Relaxed crystal structures

SrGa2(SeO3)4 (P-1), relaxed in r2SCAN:
{"group": "P-1", "cell": {"a": 5.148, "b": 6.886, "c": 14.879, "alpha": 85.79, "beta": 89.31, "gamma": 84.36}, "sites": [["Sr", "2i", 0.0725, 0.0068, 0.2507], ["Ga", "1a", 0, 0, 0], ["Ga", "1b", 0, 0, 0.5], ["Ga", "2i", 0.4659, 0.4983, 0.249], ["Se", "2i", 0.0326, 0.5558, 0.6218], ["Se", "2i", 0.0374, 0.4444, 0.8796], ["Se", "2i", 0.4618, 0.1975, 0.5856], ["Se", "2i", 0.4848, 0.1962, 0.0833], ["O", "2i", 0.0015, 0.282, 0.9688], ["O", "2i", 0.0707, 0.7148, 0.5316], ["O", "2i", 0.1208, 0.6518, 0.2062], ["O", "2i", 0.1929, 0.6518, 0.7073], ["O", "2i", 0.2025, 0.0631, 0.6044], ["O", "2i", 0.2167, 0.9285, 0.8933], ["O", "2i", 0.2862, 0.3843, 0.3521], ["O", "2i", 0.2945, -0.0111, 0.4167], ["O", "2i", 0.2994, 1.0039, 0.081], ["O", "2i", 0.3608, 0.3929, 0.8561], ["O", "2i", 0.3971, 0.2544, 0.1906], ["O", "2i", 0.4955, 0.7514, 0.3051]]}

SrSeO4 (P21/c), relaxed in r2SCAN:
{"group": "P2_1/n", "cell": {"a": 7.115, "b": 7.355, "c": 6.87, "beta": 103.44}, "sites": [["Sr", "4e", 0.2796, 0.1568, 0.1009], ["Se", "4e", 0.3066, 0.165, 0.615], ["O", "4e", 0.2531, 0.0047, 0.4444], ["O", "4e", 0.3852, 0.3379, 0.5016], ["O", "4e", 0.4806, 0.1099, 0.8094], ["O", "4e", 0.1241, 0.2152, 0.7133]]}

SeO2 (Pmc21), relaxed in r2SCAN:
{"group": "Pmc2_1", "cell": {"a": 5.112, "b": 4.525, "c": 7.656}, "sites": [["Se", "2a", 0, 0.2532, 0.049], ["Se", "2b", 0.5, 0.8795, 0.1735], ["O", "2a", 0, 0.6063, 0.0851], ["O", "2b", 0.5, 0.751, 0.3719], ["O", "4c", 0.2495, 0.155, 0.2063]]}

SeO2 (Ama2), relaxed in r2SCAN:
{"group": "Ama2", "cell": {"a": 5.11, "b": 7.914, "c": 4.378}, "sites": [["Se", "4b", 0.25, 0.1236, 0.204], ["O", "4a", 0, 0, 0.0165], ["O", "4b", 0.25, 0.2804, 0.9655]]}

SeO2 (Pbcm), relaxed in r2SCAN:
{"group": "Pbcm", "cell": {"a": 3.991, "b": 8.63, "c": 5.157}, "sites": [["Se", "4d", 1.0028, 0.1449, 0.25], ["O", "4c", 0.2274, 0.25, 0], ["O", "4d", 0.2226, -0.0127, 0.25]]}
